Relaxed structures from a DFT study of an O vacancy near the interface of Al2O3 on Si(001)

They can include metastable forms and reference structures, such as a clean host or a free molecule. Learned potentials proposed many of the starting structures, and made any amorphous part.

A periodic cell (Al54H4O92Si104), relaxed in HSE06:
254
Lattice="10.8885 0 0 0 10.8885 0 0.0498 0.3116 31.9149" pbc="T T T"
O 4.081 7.155 0.066
Si 8.403 2.609 0.533
Si 0.273 5.403 0.492
Si 5.148 5.99 0.515
Si 6.057 10.448 0.471
Si 10.729 0.469 0.641
Si 2.616 3.288 0.6
Si 3.072 8.333 0.602
Si 7.795 8.804 0.627
Si 6.902 1.371 1.82
Si 9.652 4.176 1.836
Si 1.458 7.029 1.772
Si 6.856 7.022 1.818
Si 1.457 1.643 1.88
Si 4.334 9.725 1.94
Si 9.543 9.736 1.873
Si 4.128 4.417 1.952
Si 5.545 2.881 3.108
Si 8.275 5.626 3.111
Si 0.083 8.352 3.147
Si 2.886 0.233 3.163
Si 8.248 0.175 3.325
Si 0.069 2.898 3.31
Si 2.745 5.714 3.296
Si 5.568 8.315 3.329
Si 6.914 4.252 4.492
Si 9.612 6.988 4.531
Si 1.476 9.729 4.498
Si 4.201 1.58 4.562
Si 1.434 4.291 4.63
Si 4.16 7.002 4.649
Si 9.618 1.532 4.655
Si 6.919 9.677 4.671
Si 0.129 0.157 5.93
Si 2.827 2.911 5.94
Si 8.245 2.926 5.943
Si 5.555 5.594 5.909
Si 2.801 8.388 5.943
Si 5.537 0.197 5.955
Si 0.069 5.651 5.954
Si 8.292 8.314 5.974
Si 1.473 1.526 7.301
Si 6.909 1.549 7.32
Si 4.204 4.253 7.291
Si 9.613 4.273 7.315
Si 6.907 6.948 7.305
Si 1.458 7.004 7.307
Si 4.17 9.719 7.315
Si 9.666 9.691 7.302
Si 2.844 5.619 8.638
Si 2.813 0.167 8.686
Si 8.3 0.169 8.651
Si 0.097 2.887 8.653
Si 5.545 2.909 8.673
Si 8.264 5.613 8.69
Si 5.545 8.332 8.651
Si 0.113 8.351 8.683
Si 4.189 1.53 10.009
Si 1.48 4.248 9.996
Si 4.202 6.957 10.029
Si 9.633 6.996 10.024
Si 6.938 9.685 10.002
Si 9.642 1.523 10.05
Si 6.915 4.247 10.053
Si 1.458 9.693 10.071
Si 5.593 0.19 11.328
Si 0.119 5.624 11.335
Si 0.094 0.16 11.45
Si 2.821 2.866 11.365
Si 8.259 2.868 11.412
Si 5.594 5.634 11.419
Si 2.826 8.294 11.388
Si 8.275 8.331 11.409
Si 4.264 9.676 12.625
Si 4.233 4.197 12.684
Si 9.637 4.29 12.684
Si 1.485 1.526 12.788
Si 6.908 1.492 12.8
Si 1.452 6.929 12.76
Si 6.971 6.974 12.835
Si 9.585 9.692 12.82
Si 2.873 5.509 14.016
Si 2.945 10.977 14.01
Si 0.05 2.947 14.055
Si 5.559 2.888 14.136
Si 0.059 8.284 14.126
Si 5.59 8.428 14.088
Si 8.354 5.566 14.189
Si 8.199 11.025 14.246
Si 4.227 6.957 15.245
Si 1.532 9.658 15.324
Si 1.517 4.178 15.418
Si 4.191 1.484 15.468
Si 9.571 1.631 15.467
Si 6.953 4.19 15.542
Si 9.65 6.959 15.634
Si 6.803 9.703 15.719
Si 0.542 0.596 16.341
Si 2.277 2.217 16.554
Si 5.765 5.879 16.627
Si 2.741 8.113 16.602
Si 0.548 5.827 16.742
Si 8.102 2.691 17.047
Si 8.012 8.091 16.993
Si 5.635 0.506 17.098
O 1.625 7.012 17.146
O 6.883 6.916 17.293
O 7.044 1.403 17.498
H 4.977 5.291 17.724
H 0.228 0.283 17.766
O 3.627 8.686 17.808
O 2.513 2.037 18.164
O 0.377 5.118 18.21
O 8.594 8.722 18.34
O 8.591 3.249 18.47
O 5.213 0.501 18.74
Al 1.668 0.848 19.178
O 1.467 10.04 19.302
Al 7.054 0.849 19.402
Al 0.73 3.778 19.397
Al 3.702 8.307 19.483
O 8.802 0.526 19.584
O 0.363 2.074 19.561
O 5.148 4.845 19.731
O 2.259 4.61 19.764
Al 1.147 6.127 19.773
O 5.361 7.59 19.805
O 7.895 5.429 19.925
Al 8.635 9.462 19.942
Al 6.231 6.074 20.144
O 10.699 7.258 20.108
O 2.249 7.512 20.067
O 6.706 2.349 20.22
Al 7.918 3.636 20.153
O 6.937 10.084 20.215
Al 4.355 0.436 20.441
Al 0.823 8.819 20.397
O 10.743 4.856 20.547
Al 9.903 1.448 20.556
Al 3.817 4.213 20.595
O 4.227 9.598 20.588
O 2.718 1.074 20.674
Al 9.242 6.36 20.736
O 10.128 9.603 20.84
Al 5.875 8.87 20.911
O 8.151 7.898 21.039
O 9.197 2.925 21.293
O 5.444 0.867 21.809
Al 5.577 2.717 21.828
O 10.893 0.826 21.875
O 6.169 6.323 21.896
Al 1.637 1.525 21.987
O 1.303 3.252 22.091
O 3.399 5.296 22.095
O 7.014 3.787 22.223
Al 10.464 4.238 22.239
O 1.327 9.242 22.17
O 9.055 5.525 22.357
O 6.033 9.154 22.646
Al 10.487 9.949 22.578
Al 4.664 6.298 22.772
Al 8.291 8.231 22.811
O 8.323 10.025 22.905
Al 6.656 10.891 22.853
Al 2.136 4.501 23.01
O 0.704 5.498 23.105
Al 7.222 5.444 23.179
O 3.953 7.81 23.19
O 10.039 8.186 23.205
Al 8.284 2.957 23.263
Al 2.419 8.627 23.357
O 7.734 1.328 23.617
O 1.766 1.09 23.669
O 10.08 2.998 23.686
O 5.232 2.694 23.886
Al 10.917 6.882 23.995
O 7.6 7.109 23.982
O 5.435 5.452 24.078
Al 4.958 9.118 24.165
O 10.323 10.886 24.236
Al 0.129 1.612 24.263
O 3.263 9.801 24.406
O 2.84 3.868 24.477
O 7.947 4.284 24.47
O 5.742 10.777 24.457
O 1.496 7.755 24.591
Al 8.594 10.832 24.605
Al 4.625 4.106 24.74
Al 5.128 1.404 25.045
Al 2.353 0.264 25.143
O 10.234 6.123 25.41
O 8.199 9.312 25.482
Al 7.293 7.77 25.64
O 5.552 8.243 25.614
O 3.483 1.481 25.66
Al 8.81 5.128 25.7
O 0.883 1.766 25.938
Al 2.256 3.045 26.033
O 8.496 0.758 26.239
Al 1.898 8.28 26.261
O 1.525 10.075 26.345
O 4.421 4.377 26.514
O 1.74 4.849 26.539
O 7.673 6.192 26.479
O 5.839 2.078 26.553
O 3.36 7.345 26.854
O 9.806 4.316 26.96
Al 0.247 5.689 26.999
Al 3.224 5.585 27.167
O 0.676 7.472 27.205
Al 8.2 9.903 27.207
Al 7.303 1.478 27.254
Al 5.059 8.11 27.385
Al 0.412 11.096 27.455
O 7.264 8.388 27.565
O 2.864 2.834 27.7
Al 4.701 2.894 27.711
O 9.961 9.836 27.708
Al 9.613 3.054 28.118
Al 7.569 6.721 28.189
O 7.017 10.944 28.21
O 7.902 2.738 28.275
O 5.642 6.655 28.337
O 4.64 9.46 28.338
O 10.495 1.564 28.415
Al 10.545 8.279 28.413
O 9.336 7.049 28.634
O 0.496 5.386 28.832
O 1.746 11.072 28.788
O 4.455 1.385 28.878
Al 2.71 1.635 28.946
O 5.557 3.857 28.973
O 3.236 5.3 29.008
Al 5.44 10.762 29.105
O 7.924 5.314 29.314
Al 4.97 5.475 29.434
Al 7.216 3.748 29.586
Al 1.749 4.549 29.704
Al 9.733 5.554 29.652
O 9.933 3.613 29.776
O 0.497 8.695 29.807
O 1.638 2.744 29.936
Al 10.838 2.081 30.15
Al 1.407 10.026 30.22
O 5.752 10.87 30.827
O 0.446 0.473 31.013
O 5.547 5.579 31.042
O 7.529 3.254 31.194
O 10.254 6.135 31.213
H 8.269 8.736 31.166
O 2.63 9.628 31.35
H 3.513 3.002 31.453
O 1.624 4.733 31.632
O 9.774 1.974 31.858

A periodic cell (Al54H4O92Si104), relaxed in HSE06:
254
Lattice="10.8885 0 0 0 10.8885 0 0.0498 0.3116 31.9149" pbc="T T T"
O 1.414 4.226 0.091
O 4.014 7.091 0.13
Si 0.211 5.29 0.548
Si 5.093 5.925 0.536
Si 5.997 10.426 0.501
Si 8.362 2.583 0.551
Si 10.69 0.465 0.684
Si 2.536 3.183 0.727
Si 3.021 8.248 0.734
Si 7.727 8.767 0.667
Si 6.859 1.338 1.843
Si 1.365 6.956 1.825
Si 9.541 4.168 1.895
Si 6.786 6.978 1.855
Si 9.49 9.711 1.891
Si 1.412 1.554 1.992
Si 4.098 4.341 1.986
Si 4.298 9.68 2.004
Si 2.834 0.156 3.247
Si 5.509 2.841 3.156
Si 8.187 5.597 3.178
Si 0.024 8.322 3.182
Si 10.877 2.864 3.342
Si 2.701 5.66 3.319
Si 8.2 0.145 3.353
Si 5.53 8.277 3.383
Si 4.15 1.543 4.605
Si 6.845 4.219 4.555
Si 9.548 6.965 4.569
Si 1.411 9.676 4.562
Si 9.553 1.506 4.698
Si 1.376 4.253 4.654
Si 4.097 6.963 4.681
Si 6.875 9.65 4.711
Si 0.066 0.131 5.971
Si 5.486 0.166 5.994
Si 2.766 2.881 5.972
Si 8.184 2.897 5.99
Si 0.015 5.623 5.978
Si 5.485 5.566 5.956
Si 2.742 8.341 5.99
Si 8.24 8.292 6.019
Si 1.411 1.504 7.336
Si 4.128 4.231 7.331
Si 9.556 4.252 7.344
Si 6.843 6.927 7.339
Si 1.394 6.971 7.348
Si 4.111 9.69 7.347
Si 9.605 9.673 7.347
Si 6.845 1.525 7.361
Si 2.755 0.147 8.712
Si 8.236 0.152 8.692
Si 0.033 2.868 8.687
Si 5.475 2.889 8.703
Si 2.777 5.598 8.684
Si 8.208 5.597 8.716
Si 0.055 8.332 8.717
Si 5.484 8.312 8.687
Si 4.121 1.514 10.041
Si 1.405 4.235 10.03
Si 6.87 9.671 10.038
Si 9.574 1.511 10.088
Si 6.849 4.234 10.068
Si 4.138 6.946 10.067
Si 9.569 6.986 10.054
Si 1.399 9.681 10.096
Si 5.527 0.18 11.364
Si 2.746 2.854 11.386
Si 8.18 2.864 11.438
Si 0.049 5.618 11.369
Si 5.539 5.617 11.44
Si 2.766 8.298 11.421
Si 8.215 8.326 11.438
Si 0.034 0.145 11.474
Si 4.164 4.183 12.691
Si 9.545 4.296 12.707
Si 4.191 9.687 12.673
Si 1.408 1.524 12.81
Si 6.834 1.49 12.832
Si 1.387 6.935 12.782
Si 9.529 9.684 12.85
Si 6.91 6.968 12.852
Si 2.828 5.523 14.009
Si 10.845 2.945 14.055
Si 5.535 8.418 14.102
Si 2.865 10.998 14.054
Si 5.453 2.869 14.161
Si 8.284 5.579 14.227
Si 10.885 8.277 14.165
Si 8.159 0.155 14.265
Si 4.161 6.966 15.269
Si 1.444 4.194 15.36
Si 1.452 9.676 15.355
Si 9.505 1.659 15.517
Si 6.836 4.201 15.527
Si 4.105 1.48 15.552
Si 9.61 6.945 15.691
Si 6.782 9.688 15.7
Si 0.472 0.605 16.399
Si 2.158 2.286 16.561
Si 2.683 8.141 16.612
Si 5.71 5.909 16.654
Si 0.535 5.806 16.766
Si 7.955 2.73 17.031
Si 7.987 8.118 17.022
Si 5.608 0.431 17.07
O 1.575 7.03 17.137
O 6.864 6.93 17.263
O 6.975 1.382 17.492
H 0.17 0.309 17.828
H 4.961 5.36 17.803
O 3.588 8.711 17.807
O 2.178 2.357 18.221
O 0.487 5.044 18.216
O 8.51 8.77 18.398
O 8.263 3.346 18.466
O 5.217 0.363 18.706
Al 1.63 0.861 19.302
Al 1.088 3.617 19.267
O 1.505 10.041 19.313
Al 7.027 0.887 19.39
Al 3.725 8.255 19.462
O 8.781 0.607 19.602
O 5.415 7.583 19.624
O 0.354 2.046 19.696
O 2.517 4.635 19.675
Al 1.173 6.028 19.778
O 5.397 4.626 19.888
O 7.881 5.61 19.858
Al 8.642 9.642 19.94
O 2.241 7.467 20.011
Al 7.606 3.77 20.133
Al 6.205 6.107 20.07
O 10.685 7.19 20.097
O 6.565 2.278 20.317
O 6.898 10.181 20.334
Al 4.461 0.206 20.387
Al 0.853 8.772 20.356
O 2.949 1.096 20.478
Al 9.831 1.6 20.626
O 0.258 4.661 20.571
Al 3.908 4.216 20.671
Al 9.095 6.636 20.681
O 4.297 9.405 20.684
O 10.168 9.621 20.811
Al 6.031 8.702 20.967
O 9.037 3.118 21.144
O 8.066 8.118 21.083
O 6.117 6.604 21.806
O 5.176 0.778 21.926
O 10.598 0.927 22.052
Al 2.966 1.955 22.053
Al 5.859 2.507 22.063
O 6.925 4.05 22.063
Al 10.421 4.476 22.136
O 3.464 5.396 22.06
O 1.378 9.184 22.11
O 9.066 5.701 22.215
O 1.584 3.108 22.386
Al 10.662 10.029 22.517
O 6.204 9.148 22.731
Al 4.668 6.439 22.767
O 7.345 1.676 22.92
Al 8.215 8.446 22.889
Al 6.664 10.931 22.912
Al 8.34 3.112 22.951
Al 2.168 4.641 23.003
O 0.723 5.619 23.038
Al 7.234 5.574 23.103
O 9.996 8.296 23.179
O 2.211 0.906 23.282
O 3.983 7.939 23.254
O 8.348 10.218 23.261
Al 0.5 1.854 23.432
O 10.095 3.186 23.394
Al 2.428 8.743 23.403
O 5.214 2.739 23.918
O 5.51 5.564 24.012
Al 10.908 6.995 23.952
O 7.658 7.153 23.957
O 10.8 10.758 24.244
O 7.982 4.342 24.298
Al 4.974 9.172 24.265
O 2.966 4.17 24.484
O 5.713 10.831 24.482
O 1.473 7.824 24.579
Al 4.738 4.214 24.714
O 3.193 9.745 24.698
Al 9.171 10.464 24.832
Al 2.112 0.426 25.034
Al 5.048 1.422 25.062
O 1.037 2.056 25.246
O 10.277 6.141 25.357
Al 8.883 5.061 25.591
Al 7.401 7.683 25.646
O 5.711 8.297 25.639
O 3.425 1.552 25.664
O 8.57 9.036 25.693
Al 2.323 3.116 25.85
O 8.556 0.592 26.17
Al 2.005 8.439 26.198
O 7.737 6.101 26.436
O 1.453 10.219 26.442
O 5.87 2.016 26.529
O 4.522 4.349 26.489
O 1.852 4.87 26.652
O 9.876 4.222 26.813
O 3.475 7.433 26.754
Al 0.276 5.75 26.934
Al 3.422 5.702 27.067
Al 7.352 1.365 27.152
O 0.802 7.521 27.183
Al 8.236 9.759 27.343
Al 5.2 8.114 27.416
O 2.782 2.862 27.702
Al 4.751 2.867 27.679
O 7.255 8.289 27.657
Al 0.428 10.858 27.751
O 9.943 9.731 27.941
Al 9.671 2.974 27.991
O 7.96 2.641 28.156
Al 7.623 6.59 28.162
O 7.056 10.888 28.199
O 10.63 1.524 28.323
O 5.666 6.543 28.258
O 4.702 9.421 28.386
O 9.435 6.9 28.539
Al 10.641 8.143 28.478
O 0.502 5.245 28.697
O 4.455 1.356 28.783
Al 1.909 4.21 28.757
O 3.339 5.27 28.836
Al 2.725 1.553 28.947
O 1.813 10.958 28.944
O 5.623 3.778 28.956
Al 5.47 10.75 29.124
O 7.969 5.225 29.282
Al 5.018 5.399 29.416
Al 7.308 3.633 29.526
Al 9.813 5.415 29.626
O 9.894 3.509 29.675
O 1.655 2.731 29.837
O 0.556 8.625 29.87
Al 10.877 2.096 30.164
Al 1.405 9.964 30.385
O 5.719 10.905 30.844
O 0.414 0.468 31.04
O 5.519 5.575 31.036
O 7.54 3.171 31.155
O 10.28 6.005 31.184
H 8.202 8.697 31.203
O 2.598 9.609 31.525
H 3.369 2.852 31.552
O 9.787 2.004 31.892
